Relaxed crystal structures

Y5Ir2Bi (I4/mcm), relaxed in r2SCAN:
{"group": "I4/mcm", "cell": {"a": 7.802, "c": 13.66}, "sites": [["Y", "4c", 0, 0, 0], ["Y", "16l", 0.1562, 0.6562, 0.1317], ["Ir", "8h", 0.3593, 0.8593, 0], ["Bi", "4a", 0, 0, 0.25]]}

Y3Pa2Ir2 (C2), relaxed in r2SCAN:
{"group": "C2", "cell": {"a": 16.278, "b": 6.36, "c": 7.098, "beta": 97.47}, "sites": [["Pa", "2a", 0, 0.088, 0], ["Pa", "2b", 0, 0.9017, 0.5], ["Pa", "4c", 0.0921, 0.3955, 0.6634], ["Y", "4c", 0.0905, 0.6065, 0.1704], ["Y", "4c", 0.2181, 0.0687, 0.069], ["Y", "4c", 0.2194, 0.917, 0.5654], ["Ir", "4c", 0.0964, 0.1938, 0.3357], ["Ir", "4c", 0.0985, 0.7996, 0.8185]]}

Y3Pa2Ir3 (P63/mcm), relaxed in r2SCAN:
{"group": "P6_3/mcm", "cell": {"a": 8.301, "c": 6.146}, "sites": [["Pa", "4d", "1/3", "2/3", 0], ["Y", "6g", 0.2407, 0, 0.25], ["Ir", "6g", 0.591, 0, 0.25]]}

La3Y3Ir2 (P21/m), relaxed in r2SCAN:
{"group": "P2_1/m", "cell": {"a": 7.301, "b": 9.871, "c": 6.574, "beta": 89.75}, "sites": [["La", "2e", 0.0433, 0.25, 0.8549], ["Y", "2e", 0.5447, 0.25, 0.6443], ["La", "4f", 0.1676, 0.0653, 0.3227], ["Y", "4f", 0.6607, 0.0703, 0.1764], ["Ir", "2e", 0.8741, 0.25, 0.4273], ["Ir", "2e", 0.3817, 0.25, 0.0393]]}

YScIr (Pnma), relaxed in r2SCAN:
{"group": "Pnma", "cell": {"a": 7.096, "b": 4.215, "c": 8.817}, "sites": [["Y", "4c", 0.0128, 0.25, 0.6733], ["Sc", "4c", 0.1414, 0.25, 0.0643], ["Ir", "4c", 0.7631, 0.25, 0.1044]]}
